Relaxed structures from a DFT study of N on O's site in amorphous In-Ga-Zn oxide (In:Ga:Zn = 1:1:4)

They can include metastable forms and reference structures, such as a clean host or a free molecule. Learned potentials proposed many of the starting structures, and made any amorphous part.

A periodic cell (Ga12In12NO83Zn48, charge +1), relaxed in r2SCAN:
156
Lattice="12.5053 0 0 0 12.5053 0 0 0 12.5053" pbc="T T T"
O 1.208 1.875 0.227
O 0.477 7.76 0.199
Zn 11.115 7.348 0.453
Zn 3.497 8.491 0.543
Ga 3.705 5.163 0.612
In 7.815 5.489 0.616
O 9.952 5.716 0.63
O 5.277 11.026 0.604
O 10.515 12.164 0.722
O 5.427 8.038 0.783
Zn 6.619 9.645 0.86
O 1.799 5.212 1.015
O 6.017 2.735 1.139
O 0.549 11.175 1.137
Ga 7.491 1.653 1.223
In 10.857 1.787 1.197
Zn 0.89 9.316 1.305
Zn 1.227 3.422 1.421
Zn 1.444 0.366 1.519
O 8.988 2.621 1.691
O 3.249 0.717 2.041
O 11.807 3.547 2.128
O 2.39 8.314 2.137
Zn 1.196 6.648 2.198
In 5.028 12.236 2.197
Zn 10.74 5.128 2.363
O 4.328 5.21 2.4
Zn 5.932 4.076 2.531
O 7.117 5.87 2.487
O 11.746 6.796 2.471
Zn 5.502 6.987 2.463
O 12.3 0.889 2.636
O 7.001 0.534 2.672
O 7.14 9.41 2.66
In 11.422 11.473 2.67
O 12.146 9.496 3.154
O 1.877 3.189 3.39
Zn 8.84 3.212 3.588
O 9.565 11.163 3.581
Zn 2.909 1.548 3.789
O 9.379 8.002 3.826
Ga 11.233 7.976 3.785
Ga 8.548 9.66 3.786
In 12.341 2.684 3.941
Zn 3.135 4.663 3.931
Zn 8.639 0.277 4.034
O 6.952 3.321 3.981
O 9.659 4.957 3.995
Zn 8.252 6.328 4.013
Zn 2.988 8.041 3.963
O 1.929 6.278 4.136
O 4.934 7.865 4.115
Zn 5.802 9.601 4.091
O 5.026 11.339 4.056
O 9.967 1.732 4.151
Zn 6.206 1.52 4.253
O 4.495 2.173 4.685
Zn 0.723 9.951 4.761
O 2.354 0.127 5.047
O 2.557 9.501 5.213
O 12.143 11.465 5.245
O 7.43 10.001 5.313
Zn 3.59 11.189 5.313
Zn 5.973 4.087 5.488
O 12.181 4.398 5.501
O 7 5.832 5.496
Ga 0.684 5.958 5.477
N 12.059 7.463 5.462
O 7.396 0.682 5.583
O 4.248 5.104 5.552
O 12.364 1.772 5.784
Zn 5.188 6.887 5.813
Zn 10.217 4.742 5.863
Ga 0.807 0.191 5.998
Zn 10.416 1.609 6.025
O 0.317 8.584 6.148
O 9.888 9.287 6.426
Zn 4.203 1.985 6.547
Zn 10.728 11.026 6.541
In 6.547 11.647 6.661
O 9.459 3.197 6.824
Ga 8.171 9.151 6.858
O 4.757 10.632 6.886
O 2.414 2.962 6.969
Zn 10.876 7.761 6.97
O 9.731 0.195 7.105
O 6.026 2.915 7.071
Zn 0.46 3.205 7.056
Zn 3.108 4.76 7.087
O 9.575 6.182 7.111
O 1.46 5.943 7.195
Ga 7.72 6.128 7.17
O 6.971 7.817 7.215
In 2.289 8.671 7.208
O 4.189 7.74 7.345
In 7.873 1.836 7.461
O 1.039 0.252 7.791
O 4.042 0.819 8.087
O 7.343 10.246 8.07
Zn 2.258 1.576 8.411
In 5.585 9.035 8.433
O 11.352 10.818 8.377
Zn 3.787 11.453 8.419
O 6.832 0.31 8.523
O 7.074 5.208 8.579
O 2.274 10.293 8.583
O 12.033 3.018 8.706
Zn 10.191 3.507 8.678
Zn 5.629 3.922 8.707
O 11.739 7.462 8.77
O 3.918 4.865 8.899
Ga 0.764 6.427 8.898
In 10.356 0.181 9.121
Zn 10.001 6.643 9.139
Zn 0.593 11.398 9.063
Zn 3.845 6.767 9.165
O 2.087 7.706 9.223
O 9.099 1.95 9.295
O 9.104 8.327 9.43
Zn 5.28 0.986 9.625
O 5.269 10.752 9.821
Zn 7.399 11.252 9.763
O 9.881 4.974 9.916
In 10.877 9.462 9.906
O 5.282 7.696 10.018
O 2.109 2.352 10.122
O 6.072 2.686 10.169
Zn 7.896 5.275 10.239
Zn 2.724 4.179 10.277
O 1.067 5.291 10.31
O 9.323 11.302 10.27
O 12.056 0.301 10.398
Zn 1.912 9.307 10.379
In 0.117 2.307 10.637
O 0.187 10.167 10.705
Zn 7.948 2.158 10.82
O 4.117 0.389 11.128
Ga 8.523 8.489 11.218
O 7.561 6.926 11.527
Ga 4.421 11.11 11.477
O 8.088 3.983 11.689
Zn 10.131 4.332 11.748
Ga 5.516 7.031 11.691
Zn 1.461 6.389 11.844
O 3.092 9.858 11.763
O 7.659 10.009 11.793
Zn 2.979 1.717 11.88
O 11.043 2.72 11.859
Zn 5.584 3.389 11.881
O 10.242 8.654 11.871
O 3.596 3.651 12.009
O 3.47 6.703 12.002
Zn 12.085 11.59 11.966
O 7.808 0.766 12.156
Zn 8.919 11.647 12.162
O 5.679 5.326 12.446

A periodic cell (Ga12In12NO83Zn48, charge +1), relaxed in HSE06:
156
Lattice="12.5053 0 0 0 12.5053 0 0 0 12.5053" pbc="T T T"
O 1.219 1.858 0.238
O 0.472 7.748 0.22
Zn 11.109 7.345 0.465
Zn 3.49 8.494 0.533
Ga 3.702 5.163 0.604
In 7.815 5.512 0.606
O 9.945 5.716 0.643
O 5.279 11.032 0.598
O 10.513 12.174 0.71
O 5.417 8.038 0.777
Zn 6.609 9.64 0.87
O 1.801 5.203 1.016
O 6.03 2.741 1.131
O 0.535 11.171 1.129
Ga 7.486 1.644 1.222
In 10.864 1.788 1.197
Zn 0.88 9.314 1.319
Zn 1.221 3.413 1.424
Zn 1.44 0.359 1.526
O 8.995 2.58 1.696
O 3.244 0.676 2.076
O 2.388 8.321 2.133
O 11.805 3.536 2.15
Zn 1.196 6.648 2.192
In 5.019 12.216 2.198
Zn 10.746 5.128 2.374
O 4.328 5.203 2.385
Zn 5.94 4.077 2.516
O 7.121 5.87 2.471
O 11.745 6.799 2.489
Zn 5.496 6.976 2.452
O 12.276 0.876 2.636
In 11.401 11.467 2.622
O 6.974 0.533 2.666
O 7.153 9.383 2.662
O 12.134 9.514 3.162
O 1.876 3.173 3.394
O 9.561 11.153 3.546
Zn 8.839 3.198 3.583
Zn 2.92 1.538 3.807
O 9.392 8.001 3.844
Ga 11.242 7.983 3.796
Ga 8.556 9.65 3.78
In 12.354 2.67 3.94
Zn 3.13 4.668 3.919
Zn 8.634 0.262 4.028
O 6.947 3.326 3.978
O 9.647 4.946 3.993
Zn 8.249 6.318 4.007
Zn 2.984 8.049 3.958
O 5.012 11.301 4.029
O 1.925 6.276 4.136
O 4.927 7.854 4.106
Zn 5.818 9.582 4.088
O 9.945 1.717 4.167
Zn 6.22 1.524 4.258
O 4.505 2.149 4.701
Zn 0.713 9.97 4.772
O 2.351 0.132 5.08
O 2.555 9.508 5.21
O 7.442 10.001 5.307
Zn 3.592 11.192 5.299
O 12.154 11.469 5.299
Zn 5.981 4.084 5.494
O 12.175 4.402 5.486
O 4.247 5.091 5.549
O 7.001 5.838 5.507
Ga 0.677 5.957 5.472
N 12.086 7.485 5.468
O 7.392 0.662 5.59
O 12.362 1.781 5.779
Zn 5.178 6.872 5.798
Zn 10.211 4.724 5.857
Ga 0.807 0.206 6.023
Zn 10.417 1.605 6.03
O 0.346 8.568 6.134
O 9.888 9.287 6.44
Zn 4.204 1.994 6.561
Zn 10.73 11.025 6.565
In 6.551 11.641 6.666
O 9.448 3.187 6.832
Ga 8.173 9.155 6.848
O 4.768 10.643 6.882
O 2.411 2.959 6.979
Zn 10.87 7.747 6.951
O 9.732 0.198 7.121
O 6.044 2.916 7.078
Zn 0.455 3.22 7.053
Zn 3.104 4.754 7.086
O 9.577 6.175 7.109
O 1.441 5.904 7.19
Ga 7.725 6.134 7.175
O 6.99 7.822 7.225
In 2.316 8.71 7.197
O 4.2 7.762 7.333
In 7.876 1.824 7.459
O 1.013 0.284 7.814
O 4.039 0.825 8.101
O 7.338 10.241 8.06
Zn 2.264 1.582 8.421
In 5.602 9.025 8.432
O 11.33 10.813 8.404
Zn 3.815 11.454 8.423
O 6.828 0.31 8.509
O 7.079 5.228 8.586
O 2.273 10.32 8.56
O 12.031 3.05 8.712
Zn 10.18 3.496 8.686
Zn 5.644 3.936 8.707
O 11.747 7.465 8.757
O 3.922 4.872 8.893
Ga 0.778 6.446 8.876
In 10.328 0.164 9.13
Zn 10.027 6.633 9.131
Zn 3.848 6.777 9.141
Zn 0.575 11.403 9.051
O 2.094 7.731 9.176
O 9.092 1.938 9.298
O 9.126 8.316 9.451
Zn 5.282 1.002 9.625
Zn 7.392 11.256 9.746
O 5.278 10.74 9.821
O 9.868 4.975 9.921
In 10.889 9.442 9.908
O 5.28 7.697 10.013
O 2.08 2.367 10.129
O 6.074 2.696 10.171
Zn 7.897 5.291 10.249
Zn 2.716 4.189 10.268
O 1.086 5.332 10.295
O 9.298 11.3 10.272
O 12.019 0.311 10.396
Zn 1.925 9.334 10.35
In 0.096 2.299 10.615
O 0.188 10.167 10.692
Zn 7.942 2.166 10.823
O 4.112 0.385 11.12
Ga 8.54 8.495 11.229
O 7.564 6.94 11.533
Ga 4.427 11.113 11.474
O 8.087 3.994 11.703
Ga 5.51 7.039 11.688
O 3.103 9.859 11.745
Zn 10.123 4.333 11.751
O 7.679 9.995 11.829
Zn 2.969 1.726 11.86
O 11.087 2.751 11.888
Zn 5.587 3.405 11.883
Zn 1.461 6.387 11.855
O 10.258 8.657 11.873
O 3.602 3.66 11.998
O 3.469 6.703 12.005
Zn 12.082 11.588 11.953
O 7.8 0.769 12.155
Zn 8.904 11.647 12.163
O 5.685 5.341 12.439

A periodic cell (Ga12In12NO83Zn48, net moment 1 μB), relaxed in r2SCAN:
156
Lattice="12.5053 0 0 0 12.5053 0 0 0 12.5053" pbc="T T T"
O 0.51 7.82 0.099
O 1.24 1.838 0.23
Zn 11.152 7.34 0.386
Ga 3.699 5.147 0.605
In 7.827 5.467 0.594
O 9.951 5.703 0.569
Zn 3.491 8.469 0.56
O 5.321 11.055 0.611
O 10.516 12.161 0.749
O 5.429 8.029 0.795
Zn 6.623 9.629 0.859
O 1.79 5.195 1.001
O 6.019 2.749 1.127
Ga 7.487 1.66 1.217
In 10.847 1.768 1.206
O 0.534 11.141 1.201
Zn 1.224 3.398 1.404
Zn 0.868 9.277 1.359
Zn 1.458 0.334 1.529
O 8.982 2.636 1.684
O 3.266 0.636 2.086
O 11.813 3.531 2.12
O 2.379 8.256 2.139
Zn 1.194 6.601 2.218
Zn 10.727 5.105 2.296
O 11.735 6.788 2.318
In 5.061 12.179 2.258
O 4.31 5.198 2.399
Zn 5.934 4.079 2.523
O 7.102 5.858 2.458
Zn 5.48 6.966 2.465
O 12.321 0.89 2.642
O 7.004 0.551 2.675
O 7.07 9.53 2.681
In 11.481 11.457 2.796
O 12.128 9.412 3.217
O 1.889 3.179 3.37
Zn 8.847 3.222 3.592
O 9.56 11.163 3.577
Ga 11.133 7.881 3.685
O 9.287 7.999 3.679
Zn 2.921 1.544 3.785
Ga 8.519 9.677 3.772
In 12.354 2.682 3.94
Zn 3.116 4.658 3.94
O 9.658 4.976 3.947
Zn 8.644 0.282 4.014
O 6.956 3.334 3.98
Zn 8.22 6.319 4
Zn 2.96 8.031 3.98
O 9.969 1.732 4.13
O 4.918 7.848 4.113
O 1.892 6.269 4.152
Zn 5.783 9.575 4.151
O 5.083 11.365 4.165
Zn 6.211 1.536 4.259
O 4.499 2.209 4.676
Zn 0.61 9.753 4.938
O 2.381 0.159 5.08
O 2.561 9.491 5.18
O 12.119 11.452 5.16
N 11.696 7.117 5.306
O 7.446 9.952 5.334
Zn 3.555 11.173 5.314
Zn 5.935 4.089 5.474
O 12.192 4.327 5.489
O 6.943 5.846 5.47
Ga 0.63 5.957 5.487
O 7.399 0.67 5.562
O 4.207 5.108 5.566
O 12.365 1.735 5.771
Zn 10.258 4.852 5.832
Zn 5.147 6.887 5.826
Ga 0.793 0.149 5.961
Zn 10.419 1.655 6.014
O 9.941 9.307 6.404
Zn 4.182 1.99 6.536
Zn 10.727 11.072 6.544
In 6.535 11.608 6.601
O 0.462 8.946 6.679
O 9.447 3.235 6.775
Ga 8.245 9.117 6.893
O 4.73 10.617 6.931
O 2.396 2.947 6.966
Zn 11.289 8.046 6.955
O 9.741 0.233 7.098
O 6.023 2.92 7.053
Zn 0.439 3.187 7.052
Zn 3.054 4.758 7.097
Ga 7.694 6.107 7.141
O 9.523 6.194 7.064
O 1.37 5.867 7.216
O 6.999 7.819 7.231
In 2.401 8.855 7.312
In 7.879 1.833 7.424
O 4.211 7.759 7.374
O 1.019 0.195 7.758
O 7.371 10.26 8.04
O 4.033 0.853 8.089
Zn 2.217 1.534 8.382
O 11.32 10.852 8.402
O 6.805 0.319 8.462
In 5.645 9.027 8.455
Zn 3.879 11.497 8.508
Zn 10.168 3.535 8.629
O 7.027 5.231 8.573
O 11.99 2.946 8.69
Zn 5.615 3.922 8.689
O 11.74 7.491 8.844
O 2.375 10.379 8.79
O 3.904 4.867 8.892
Ga 0.781 6.474 8.907
Zn 9.976 6.671 8.946
In 10.361 0.205 9.127
Zn 0.601 11.373 9.077
Zn 3.851 6.77 9.177
O 9.085 1.97 9.271
O 2.117 7.721 9.275
O 9.087 8.353 9.404
Zn 5.295 1.015 9.603
Zn 7.408 11.302 9.714
O 9.882 5.023 9.851
In 10.897 9.437 9.898
O 5.36 10.75 9.865
O 5.287 7.702 10.035
O 2.091 2.339 10.095
O 6.072 2.697 10.159
Zn 7.914 5.312 10.202
Zn 2.703 4.17 10.257
O 1.063 5.292 10.301
O 9.281 11.355 10.271
O 12.049 0.292 10.427
Zn 1.897 9.297 10.482
In 0.104 2.292 10.63
O 0.175 10.182 10.73
Zn 7.953 2.164 10.808
O 4.128 0.379 11.095
Ga 8.534 8.483 11.201
O 7.562 6.925 11.52
Ga 4.455 11.111 11.494
O 8.099 3.991 11.64
Zn 10.143 4.343 11.664
Ga 5.525 7.025 11.701
Zn 2.978 1.7 11.836
Zn 1.47 6.388 11.834
O 10.257 8.644 11.839
O 3.127 9.87 11.819
O 7.71 9.987 11.85
O 11.065 2.742 11.879
Zn 5.582 3.391 11.866
O 3.589 3.641 11.989
O 3.48 6.691 12.01
Zn 12.058 11.569 12.011
O 7.815 0.781 12.153
Zn 8.919 11.643 12.176
O 5.681 5.316 12.445

A periodic cell (Ga12In12NO83Zn48, net moment 1 μB), relaxed in HSE06:
156
Lattice="12.5053 0 0 0 12.5053 0 0 0 12.5053" pbc="T T T"
O 0.509 7.794 0.136
O 1.246 1.826 0.241
Zn 11.145 7.331 0.402
Ga 3.699 5.149 0.593
In 7.826 5.488 0.582
O 9.943 5.697 0.581
Zn 3.489 8.472 0.55
O 5.326 11.064 0.607
O 10.519 12.173 0.747
O 5.423 8.03 0.788
Zn 6.615 9.627 0.87
O 1.796 5.188 0.998
O 6.031 2.756 1.119
Ga 7.483 1.657 1.219
In 10.854 1.768 1.207
O 0.522 11.144 1.199
Zn 1.217 3.394 1.405
Zn 0.862 9.283 1.365
Zn 1.453 0.332 1.539
O 8.99 2.602 1.689
O 3.262 0.617 2.11
O 11.81 3.522 2.14
O 2.38 8.27 2.133
Zn 1.19 6.614 2.195
In 5.049 12.173 2.249
Zn 10.727 5.102 2.308
O 11.726 6.787 2.334
O 4.311 5.196 2.382
O 7.107 5.857 2.442
Zn 5.94 4.082 2.509
Zn 5.48 6.961 2.454
O 12.302 0.885 2.649
O 6.977 0.553 2.671
O 7.081 9.495 2.686
In 11.467 11.458 2.774
O 12.118 9.428 3.22
O 1.887 3.17 3.376
O 9.554 11.153 3.545
Zn 8.841 3.206 3.588
Ga 11.133 7.897 3.681
O 9.292 7.997 3.696
Zn 2.93 1.54 3.801
Ga 8.523 9.669 3.769
In 12.368 2.679 3.941
Zn 3.108 4.672 3.922
Zn 8.631 0.266 4.004
O 6.946 3.338 3.976
O 9.646 4.962 3.951
Zn 8.217 6.307 3.995
Zn 2.958 8.04 3.97
O 9.941 1.713 4.144
O 1.881 6.272 4.144
O 4.914 7.841 4.106
Zn 5.793 9.566 4.146
O 5.062 11.336 4.125
Zn 6.22 1.538 4.27
O 4.506 2.187 4.697
Zn 0.608 9.768 4.949
O 2.373 0.162 5.103
O 2.562 9.493 5.177
O 12.12 11.458 5.18
N 11.717 7.146 5.301
O 7.454 9.958 5.332
Zn 3.554 11.175 5.294
Zn 5.936 4.086 5.479
O 12.186 4.335 5.481
O 6.941 5.849 5.482
Ga 0.627 5.956 5.479
O 7.395 0.653 5.574
O 4.2 5.099 5.559
O 12.358 1.745 5.761
Zn 10.239 4.81 5.832
Zn 5.137 6.875 5.812
Ga 0.785 0.162 5.969
Zn 10.412 1.637 6.014
O 9.939 9.31 6.406
Zn 4.179 1.999 6.554
Zn 10.735 11.069 6.562
In 6.545 11.602 6.611
O 0.488 8.943 6.68
O 9.434 3.209 6.788
Ga 8.247 9.125 6.883
O 4.746 10.629 6.918
O 2.389 2.947 6.984
Zn 0.431 3.195 7.048
Zn 11.301 8.07 6.96
O 9.746 0.223 7.116
O 6.035 2.922 7.062
Zn 3.051 4.756 7.095
Ga 7.7 6.112 7.143
O 9.526 6.173 7.058
O 1.367 5.864 7.204
O 7.021 7.824 7.238
In 2.415 8.874 7.3
In 7.874 1.824 7.429
O 4.222 7.781 7.366
O 0.983 0.218 7.766
O 7.367 10.253 8.036
O 4.024 0.855 8.105
Zn 2.213 1.53 8.39
O 11.299 10.827 8.43
O 6.797 0.318 8.451
In 5.66 9.016 8.451
Zn 3.907 11.491 8.502
Zn 10.158 3.517 8.643
O 7.034 5.25 8.579
O 11.992 2.978 8.697
Zn 5.63 3.938 8.691
O 11.753 7.487 8.842
O 2.376 10.399 8.761
O 3.907 4.875 8.884
Ga 0.803 6.49 8.89
Zn 9.997 6.655 8.93
In 10.333 0.175 9.137
Zn 0.583 11.369 9.058
Zn 3.859 6.78 9.162
O 9.077 1.951 9.274
O 2.13 7.74 9.25
O 9.117 8.339 9.425
Zn 5.289 1.032 9.605
Zn 7.397 11.308 9.702
O 9.873 5.02 9.855
In 10.931 9.394 9.907
O 5.362 10.74 9.863
O 5.294 7.704 10.03
O 2.063 2.344 10.102
O 6.075 2.706 10.159
Zn 2.697 4.17 10.244
Zn 7.918 5.326 10.211
O 1.084 5.322 10.284
O 9.248 11.363 10.28
O 12.014 0.296 10.421
Zn 1.926 9.331 10.45
In 0.082 2.279 10.611
O 0.186 10.18 10.725
Zn 7.949 2.168 10.814
O 4.127 0.38 11.097
Ga 8.556 8.489 11.21
O 7.569 6.938 11.525
Ga 4.463 11.119 11.492
O 8.097 4 11.652
Zn 10.136 4.339 11.67
Ga 5.526 7.035 11.697
Zn 2.967 1.71 11.825
Zn 1.476 6.387 11.834
O 10.278 8.642 11.842
O 3.141 9.877 11.808
O 11.104 2.765 11.904
Zn 5.586 3.406 11.867
O 7.735 9.971 11.888
O 3.596 3.65 11.977
O 3.483 6.694 12.008
Zn 12.055 11.57 12.004
O 7.807 0.785 12.158
Zn 8.909 11.647 12.184
O 5.687 5.331 12.436

A periodic cell (Ga12In12NO83Zn48, charge -1), relaxed in r2SCAN:
156
Lattice="12.5053 0 0 0 12.5053 0 0 0 12.5053" pbc="T T T"
O 0.526 7.853 0.034
O 1.252 1.854 0.216
Zn 11.179 7.372 0.401
Ga 3.687 5.139 0.586
In 7.822 5.456 0.592
O 9.935 5.753 0.572
Zn 3.465 8.467 0.581
O 5.365 11.07 0.609
O 5.412 8.029 0.816
O 10.481 12.2 0.775
Zn 6.627 9.612 0.893
O 1.781 5.195 0.97
O 6.022 2.766 1.109
O 0.565 11.183 1.063
Ga 7.474 1.657 1.208
In 10.847 1.793 1.16
Zn 1.207 3.403 1.385
Zn 0.804 9.293 1.362
Zn 1.457 0.341 1.502
O 8.967 2.644 1.663
O 3.264 0.62 2.087
O 11.804 3.544 2.123
O 2.344 8.263 2.139
Zn 1.205 6.583 2.22
Zn 10.721 5.121 2.281
O 11.754 6.776 2.314
In 5.043 12.15 2.27
O 4.299 5.179 2.381
Zn 5.927 4.082 2.512
O 7.095 5.858 2.456
Zn 5.462 6.952 2.473
O 12.315 0.894 2.624
O 6.975 0.556 2.668
O 7.081 9.47 2.71
In 11.438 11.467 2.708
O 12.007 9.467 2.945
O 1.883 3.147 3.351
Zn 8.834 3.228 3.565
O 9.532 11.176 3.591
Ga 11.179 7.929 3.665
O 9.32 7.988 3.709
Zn 2.894 1.504 3.788
Ga 8.539 9.662 3.788
In 12.351 2.689 3.921
Zn 3.114 4.61 3.936
O 9.644 4.975 3.924
Zn 8.627 0.293 4.005
O 6.94 3.333 3.971
Zn 8.228 6.34 3.986
Zn 2.913 7.992 3.98
O 9.949 1.744 4.123
O 1.921 6.198 4.107
O 4.886 7.829 4.115
Zn 6.178 1.545 4.248
Zn 5.791 9.534 4.168
O 5.04 11.305 4.163
O 4.465 2.199 4.676
O 2.356 0.113 5.066
Zn 0.487 9.553 5.123
O 12.09 11.364 5.139
N 12.135 7.653 5.227
O 2.493 9.393 5.23
O 7.453 9.927 5.345
Zn 3.489 11.089 5.291
Ga 0.602 6.1 5.443
O 7.364 0.665 5.536
Zn 5.942 4.096 5.47
O 12.189 4.435 5.476
O 6.93 5.864 5.451
O 4.204 5.082 5.564
O 12.365 1.742 5.746
Zn 10.243 4.83 5.801
Zn 5.125 6.863 5.816
Ga 0.744 0.095 5.908
Zn 10.416 1.689 6
O 9.965 9.319 6.404
Zn 4.155 2.02 6.543
Zn 10.638 11.137 6.507
In 6.522 11.586 6.561
O 9.424 3.253 6.758
Ga 8.283 9.116 6.918
O 4.724 10.595 6.918
O 6.017 2.923 7.038
O 2.365 2.957 6.982
Zn 0.421 3.239 7.01
O 9.535 6.216 6.977
Zn 11.503 8.256 6.959
O 9.685 0.298 7.086
Zn 3.018 4.779 7.083
Ga 7.71 6.109 7.11
O 1.395 5.966 7.18
O 0.569 9.484 7.187
O 7.044 7.821 7.265
In 7.87 1.824 7.402
O 4.267 7.723 7.397
In 2.501 8.857 7.372
O 0.953 0.13 7.716
O 7.38 10.281 8.023
O 3.996 0.887 8.093
O 6.761 0.331 8.424
Zn 2.133 1.468 8.351
O 11.149 10.921 8.4
O 7.056 5.22 8.541
In 5.682 9.022 8.474
Zn 3.964 11.535 8.515
O 11.969 2.987 8.648
Zn 10.14 3.569 8.613
Zn 0.624 10.964 8.624
Zn 5.623 3.939 8.667
Zn 10.001 6.721 8.832
O 11.763 7.514 8.802
O 3.904 4.866 8.871
Ga 0.799 6.498 8.899
O 2.576 10.348 8.89
In 10.341 0.241 9.143
Zn 3.869 6.759 9.215
O 9.056 2.009 9.257
O 2.147 7.707 9.331
O 9.078 8.362 9.407
Zn 5.282 1.053 9.591
Zn 7.398 11.349 9.689
O 9.88 5.093 9.799
In 10.858 9.486 9.902
O 5.431 10.751 9.891
O 5.313 7.697 10.047
O 2.068 2.322 10.056
O 6.069 2.722 10.145
Zn 2.696 4.149 10.216
Zn 7.919 5.38 10.182
O 1.059 5.28 10.273
O 9.226 11.391 10.286
O 11.865 0.439 10.543
Zn 1.906 9.326 10.524
In 0.082 2.362 10.604
O 0.187 10.225 10.577
Zn 7.949 2.199 10.81
O 4.154 0.386 11.095
Ga 8.548 8.482 11.219
O 7.56 6.932 11.529
Ga 4.483 11.114 11.496
O 8.119 4.029 11.603
Zn 10.153 4.447 11.617
Ga 5.52 7.036 11.722
Zn 2.96 1.689 11.797
Zn 1.469 6.395 11.803
O 10.28 8.648 11.824
O 3.164 9.878 11.845
O 11.146 2.916 11.929
Zn 5.569 3.397 11.852
O 7.755 9.965 11.929
Zn 12.152 11.62 11.907
O 3.583 3.642 11.955
O 3.484 6.693 12.006
O 7.805 0.802 12.137
Zn 8.916 11.651 12.194
O 5.679 5.317 12.44

A periodic cell (Ga12In12NO83Zn48, charge -1), relaxed in HSE06:
156
Lattice="12.5053 0 0 0 12.5053 0 0 0 12.5053" pbc="T T T"
O 0.524 7.802 0.098
O 1.259 1.844 0.23
Zn 11.167 7.355 0.429
Ga 3.688 5.144 0.576
In 7.819 5.492 0.581
O 9.925 5.738 0.587
Zn 3.465 8.476 0.577
O 5.378 11.082 0.607
O 5.408 8.034 0.808
O 10.48 12.215 0.76
Zn 6.623 9.611 0.907
O 1.79 5.186 0.969
O 0.555 11.187 1.047
O 6.029 2.778 1.107
Ga 7.468 1.663 1.216
In 10.851 1.792 1.158
Zn 1.2 3.4 1.388
Zn 0.796 9.303 1.364
Zn 1.45 0.338 1.511
O 8.978 2.611 1.675
O 3.258 0.598 2.111
O 11.799 3.528 2.14
O 2.347 8.292 2.137
Zn 1.195 6.611 2.18
Zn 10.719 5.111 2.299
O 11.739 6.766 2.34
In 5.035 12.15 2.262
O 4.301 5.182 2.365
O 7.099 5.863 2.442
Zn 5.935 4.093 2.5
Zn 5.462 6.954 2.465
O 12.29 0.878 2.627
O 6.949 0.563 2.667
O 7.088 9.428 2.718
In 11.41 11.46 2.652
O 11.971 9.477 2.915
O 1.877 3.135 3.358
O 9.519 11.168 3.547
Zn 8.828 3.213 3.568
Ga 11.178 7.941 3.668
O 9.323 7.987 3.732
Zn 2.904 1.501 3.803
Ga 8.542 9.655 3.783
In 12.358 2.671 3.918
Zn 3.1 4.629 3.911
O 9.628 4.962 3.93
Zn 8.623 0.281 3.996
O 6.931 3.341 3.969
Zn 8.225 6.333 3.983
Zn 2.904 8.004 3.973
O 9.931 1.731 4.142
O 1.911 6.209 4.089
O 4.875 7.828 4.109
O 5.021 11.281 4.125
Zn 5.798 9.529 4.164
Zn 6.192 1.55 4.26
O 4.473 2.171 4.698
O 2.342 0.112 5.079
N 12.146 7.667 5.218
O 2.491 9.396 5.242
Zn 0.488 9.563 5.152
O 12.092 11.356 5.178
O 7.463 9.936 5.342
Zn 3.487 11.096 5.271
Ga 0.599 6.106 5.425
O 7.371 0.652 5.545
Zn 5.942 4.097 5.474
O 12.187 4.444 5.465
O 6.926 5.871 5.465
O 4.196 5.075 5.553
O 12.359 1.748 5.738
Zn 10.236 4.809 5.8
Zn 5.112 6.853 5.801
Ga 0.735 0.102 5.916
Zn 10.411 1.671 6.008
O 9.965 9.314 6.418
Zn 10.657 11.12 6.548
Zn 4.156 2.03 6.562
In 6.531 11.583 6.558
O 9.416 3.233 6.766
Ga 8.283 9.128 6.912
O 4.739 10.611 6.899
O 6.031 2.93 7.045
O 2.357 2.958 6.995
Zn 0.415 3.251 6.999
O 9.534 6.195 6.984
Zn 11.502 8.245 6.951
O 9.699 0.283 7.109
Zn 3.013 4.776 7.075
Ga 7.712 6.117 7.115
O 1.392 5.966 7.164
O 0.571 9.465 7.211
O 7.064 7.829 7.274
In 7.869 1.817 7.405
O 4.278 7.748 7.387
In 2.512 8.876 7.366
O 0.924 0.144 7.723
O 7.369 10.279 8.015
O 3.983 0.894 8.11
O 6.736 0.339 8.398
Zn 2.126 1.467 8.357
In 5.696 9.015 8.469
O 11.132 10.881 8.452
Zn 4.002 11.535 8.504
Zn 10.132 3.548 8.621
O 7.056 5.248 8.553
Zn 0.615 10.97 8.616
O 11.975 3.02 8.651
Zn 5.638 3.956 8.668
Zn 10.01 6.692 8.832
O 11.771 7.493 8.799
O 3.906 4.872 8.86
Ga 0.826 6.507 8.879
O 2.585 10.371 8.856
In 10.309 0.203 9.16
Zn 3.883 6.766 9.193
O 9.045 1.993 9.256
O 2.164 7.721 9.304
O 9.115 8.348 9.424
Zn 5.269 1.082 9.593
Zn 7.369 11.376 9.663
O 9.87 5.076 9.812
In 10.941 9.386 9.895
O 5.428 10.748 9.888
O 5.316 7.705 10.042
O 2.04 2.326 10.065
O 6.072 2.736 10.146
Zn 2.694 4.146 10.203
Zn 7.921 5.387 10.195
O 1.083 5.306 10.254
O 9.157 11.433 10.293
O 11.846 0.436 10.526
Zn 1.965 9.361 10.485
In 0.058 2.348 10.581
O 0.218 10.204 10.576
Zn 7.945 2.201 10.813
O 4.156 0.394 11.1
Ga 8.58 8.496 11.224
O 7.57 6.954 11.53
Ga 4.497 11.13 11.498
O 8.11 4.037 11.624
Zn 10.139 4.428 11.633
Ga 5.522 7.051 11.717
Zn 2.951 1.704 11.79
Zn 1.478 6.389 11.8
O 10.317 8.633 11.814
O 3.186 9.891 11.839
O 11.173 2.919 11.94
Zn 5.579 3.418 11.856
O 3.593 3.654 11.942
Zn 12.157 11.614 11.882
O 3.487 6.701 12.008
O 7.799 9.945 11.985
O 7.787 0.816 12.148
Zn 8.895 11.664 12.198
O 5.686 5.339 12.43
